Relaxed structures: FrRb2Ag3As2

In FrRb2Ag3As2, one As atom in 8 was replaced by Si or Se. All runs used one cell of 32 atoms, in which the atoms and the lattice relaxed.

FrRb2Ag3As2 (R-3m), relaxed in rVV10 (our DFT code):
{"group": "R-3m", "cell": {"a": 6.285, "c": 22.055}, "sites": [["Ag", "9d", 0, 0.5, 0.5], ["As", "6c", 0, 0, 0.2508], ["Fr", "3a", 0, 0, 0], ["Rb", "6c", 0, 0, 0.4101]]}

FrRb2Ag3As2 (R-3m), relaxed in mBEEF (VASP):
{"group": "R-3m", "cell": {"a": 6.408, "c": 21.911}, "sites": [["Ag", "9d", 0, 0.5, 0.5], ["As", "6c", 0, 0, 0.2449], ["Fr", "3a", 0, 0, 0], ["Rb", "6c", 0, 0, 0.4092]]}

Si substituting for As in FrRb2Ag3As2 (R-3m), 1 in 8, spin-polarized, relaxed in r2SCAN (our DFT code) (doubtful):
{"group": "R3m", "cell": {"a": 12.56, "c": 22.104}, "sites": [["Ag", "9b", 0.0834, 0.1669, 0.1668], ["Ag", "9b", 0.1586, 0.0793, 0.8356], ["Ag", "18c", 0.0009, 0.2513, 0.4994], ["As", "3a", 0, 0, 0.2476], ["As", "9b", 0.0006, 0.5003, 0.2474], ["As", "9b", 0.1667, 0.3333, 0.0856], ["Fr", "3a", 0, 0, 0.0005], ["Fr", "9b", 0.1667, 0.3334, 0.3329], ["Rb", "3a", 0, 0, 0.4093], ["Rb", "3a", 0, 0, 0.5881], ["Rb", "9b", 0.1667, 0.3334, 0.9237], ["Rb", "9b", 0.1676, 0.3351, 0.7429], ["Si", "3a", 0, 0, 0.7534]]}

Si substituting for As in FrRb2Ag3As2 (R-3m), 1 in 8, spin-polarized, relaxed in PBEsol (VASP):
{"group": "R3m", "cell": {"a": 12.357, "c": 21.782}, "sites": [["Ag", "9b", 0.0834, 0.1667, 0.1667], ["Ag", "9b", 0.1637, 0.0819, 0.8334], ["Ag", "18c", 0.0006, 0.2509, 0.4998], ["As", "3a", 0, 0, 0.2488], ["As", "9b", 0.0015, 0.5007, 0.2491], ["As", "9b", 0.1667, 0.3335, 0.0846], ["Fr", "3a", 0, 0, 0.9999], ["Fr", "9b", 0.1668, 0.3335, 0.3332], ["Rb", "3a", 0, 0, 0.4097], ["Rb", "3a", 0, 0, 0.5893], ["Rb", "9b", 0.0003, 0.5001, 0.59], ["Rb", "9b", 0.167, 0.334, 0.7431], ["Si", "3a", 0, 0, 0.7535]]}

Si substituting for As in FrRb2Ag3As2 (R-3m), 1 in 8, spin-polarized, relaxed in rVV10 (our DFT code):
{"group": "R3m", "cell": {"a": 12.576, "c": 22.078}, "sites": [["Ag", "9b", 0.0834, 0.1668, 0.1667], ["Ag", "9b", 0.1616, 0.0808, 0.8343], ["Ag", "18c", 0.0009, 0.2513, 0.4995], ["As", "3a", 0, 0, 0.2506], ["As", "9b", 0, 0.5, 0.7493], ["As", "9b", 0.0017, 0.5009, 0.2508], ["Fr", "3a", 0, 0, 0.0001], ["Fr", "9b", 0.1667, 0.3334, 0.333], ["Rb", "3a", 0, 0, 0.41], ["Rb", "3a", 0, 0, 0.5882], ["Rb", "9b", 0.0002, 0.5001, 0.5898], ["Rb", "9b", 0.1674, 0.3348, 0.7435], ["Si", "3a", 0, 0, 0.7517]]}

Si substituting for As in FrRb2Ag3As2 (R-3m), 1 in 8, spin-polarized, relaxed in r2SCAN+D3(BJ) (our DFT code):
{"group": "R3m", "cell": {"a": 12.395, "c": 21.928}, "sites": [["Ag", "9b", 0.0834, 0.1669, 0.6667], ["Ag", "9b", 0.1592, 0.0796, 0.3355], ["Ag", "18c", 0.0009, 0.2512, 0.9994], ["As", "3a", 0, 0, 0.749], ["As", "9b", 0, 0.5, 0.2508], ["As", "9b", 0.001, 0.5005, 0.7489], ["Fr", "3a", 0, 0, 0.5004], ["Fr", "9b", 0.1667, 0.3334, 0.8329], ["Rb", "3a", 0, 0, 0.0885], ["Rb", "3a", 0, 0, 0.909], ["Rb", "9b", 0.1667, 0.3334, 0.424], ["Rb", "9b", 0.1675, 0.335, 0.2425], ["Si", "3a", 0, 0, 0.2523]]}

Si substituting for As in FrRb2Ag3As2 (R-3m), 1 in 8, spin-polarized, relaxed in mBEEF (VASP):
{"group": "R3m", "cell": {"a": 12.844, "c": 21.916}, "sites": [["Ag", "9b", 0.0836, 0.1672, 0.1664], ["Ag", "9b", 0.1563, 0.0781, 0.8369], ["Ag", "18c", 0.0835, 0.4167, 0.1663], ["As", "3a", 0, 0, 0.2441], ["As", "9b", 0.0002, 0.5001, 0.2439], ["As", "9b", 0.1668, 0.3335, 0.0882], ["Fr", "3a", 0, 0, 0.0011], ["Fr", "9b", 0.1671, 0.3342, 0.3331], ["Rb", "3a", 0, 0, 0.4084], ["Rb", "3a", 0, 0, 0.5886], ["Rb", "9b", 0.167, 0.3339, 0.924], ["Rb", "9b", 0.1671, 0.3343, 0.7425], ["Si", "3a", 0, 0, 0.7553]]}

Se substituting for As in FrRb2Ag3As2 (R-3m), 1 in 8, relaxed in r2SCAN (our DFT code):
{"group": "R3m", "cell": {"a": 12.507, "c": 22.129}, "sites": [["Ag", "9b", 0.0835, 0.1669, 0.1672], ["Ag", "9b", 0.1608, 0.0804, 0.8363], ["Ag", "18c", 0.0005, 0.2514, 0.4992], ["As", "3a", 0, 0, 0.2487], ["As", "9b", 0.0005, 0.5003, 0.7518], ["As", "9b", 0.168, 0.336, 0.5802], ["Fr", "3a", 0, 0, 0.0029], ["Fr", "9b", 0.0035, 0.5017, 0.9992], ["Rb", "3a", 0, 0, 0.4098], ["Rb", "3a", 0, 0, 0.586], ["Rb", "9b", 0.1673, 0.3345, 0.7435], ["Rb", "9b", 0.1678, 0.3355, 0.925], ["Se", "3a", 0, 0, 0.7471]]}

Se substituting for As in FrRb2Ag3As2 (R-3m), 1 in 8, relaxed in PBEsol (VASP):
{"group": "R3m", "cell": {"a": 12.322, "c": 21.791}, "sites": [["Ag", "9b", 0.0833, 0.1666, 0.1671], ["Ag", "9b", 0.1622, 0.0811, 0.8359], ["Ag", "18c", 0.0002, 0.2511, 0.4993], ["As", "3a", 0, 0, 0.2498], ["As", "9b", 0.0008, 0.5004, 0.7507], ["As", "9b", 0.1677, 0.3354, 0.5814], ["Fr", "3a", 0, 0, 0.0024], ["Fr", "9b", 0.0039, 0.502, 0.9992], ["Rb", "3a", 0, 0, 0.4099], ["Rb", "3a", 0, 0, 0.5865], ["Rb", "9b", 0.1676, 0.3352, 0.7437], ["Rb", "9b", 0.1678, 0.3356, 0.9247], ["Se", "3a", 0, 0, 0.7476]]}

Se substituting for As in FrRb2Ag3As2 (R-3m), 1 in 8, relaxed in rVV10 (our DFT code):
{"group": "R3m", "cell": {"a": 12.554, "c": 22.131}, "sites": [["Ag", "9b", 0.0833, 0.1666, 0.1672], ["Ag", "9b", 0.1613, 0.0807, 0.8365], ["Ag", "18c", 0.0007, 0.2517, 0.4991], ["As", "3a", 0, 0, 0.2515], ["As", "9b", 0.0007, 0.5003, 0.7491], ["As", "9b", 0.168, 0.3359, 0.5832], ["Fr", "3a", 0, 0, 0.0029], ["Fr", "9b", 0.0026, 0.5013, 0.9992], ["Rb", "3a", 0, 0, 0.4101], ["Rb", "3a", 0, 0, 0.5858], ["Rb", "9b", 0.1669, 0.3338, 0.744], ["Rb", "9b", 0.1678, 0.3356, 0.9244], ["Se", "3a", 0, 0, 0.7441]]}

Se substituting for As in FrRb2Ag3As2 (R-3m), 1 in 8, relaxed in r2SCAN+D3(BJ) (our DFT code):
{"group": "R3m", "cell": {"a": 12.356, "c": 21.921}, "sites": [["Ag", "9b", 0.0834, 0.1667, 0.6672], ["Ag", "9b", 0.1617, 0.0809, 0.3361], ["Ag", "18c", 0.0004, 0.2513, 0.9993], ["As", "3a", 0, 0, 0.7501], ["As", "9b", 0.0006, 0.5003, 0.2504], ["As", "9b", 0.1678, 0.3356, 0.0817], ["Fr", "3a", 0, 0, 0.5026], ["Fr", "9b", 0.0036, 0.5018, 0.4992], ["Rb", "3a", 0, 0, 0.0864], ["Rb", "3a", 0, 0, 0.9099], ["Rb", "9b", 0.1673, 0.3346, 0.2435], ["Rb", "9b", 0.1678, 0.3356, 0.4249], ["Se", "3a", 0, 0, 0.2461]]}

Se substituting for As in FrRb2Ag3As2 (R-3m), 1 in 8, relaxed in mBEEF (VASP):
{"group": "R3m", "cell": {"a": 12.777, "c": 22.03}, "sites": [["Ag", "9b", 0.0834, 0.1668, 0.6669], ["Ag", "9b", 0.1586, 0.0793, 0.3377], ["Ag", "18c", 0.0001, 0.2506, 0.9994], ["As", "3a", 0, 0, 0.7452], ["As", "9b", 0.0003, 0.5001, 0.2547], ["As", "9b", 0.1681, 0.3362, 0.077], ["Fr", "3a", 0, 0, 0.5036], ["Fr", "9b", 0.0036, 0.5018, 0.499], ["Rb", "3a", 0, 0, 0.086], ["Rb", "3a", 0, 0, 0.9087], ["Rb", "9b", 0.1675, 0.3349, 0.2431], ["Rb", "9b", 0.1677, 0.3354, 0.4253], ["Se", "3a", 0, 0, 0.2489]]}
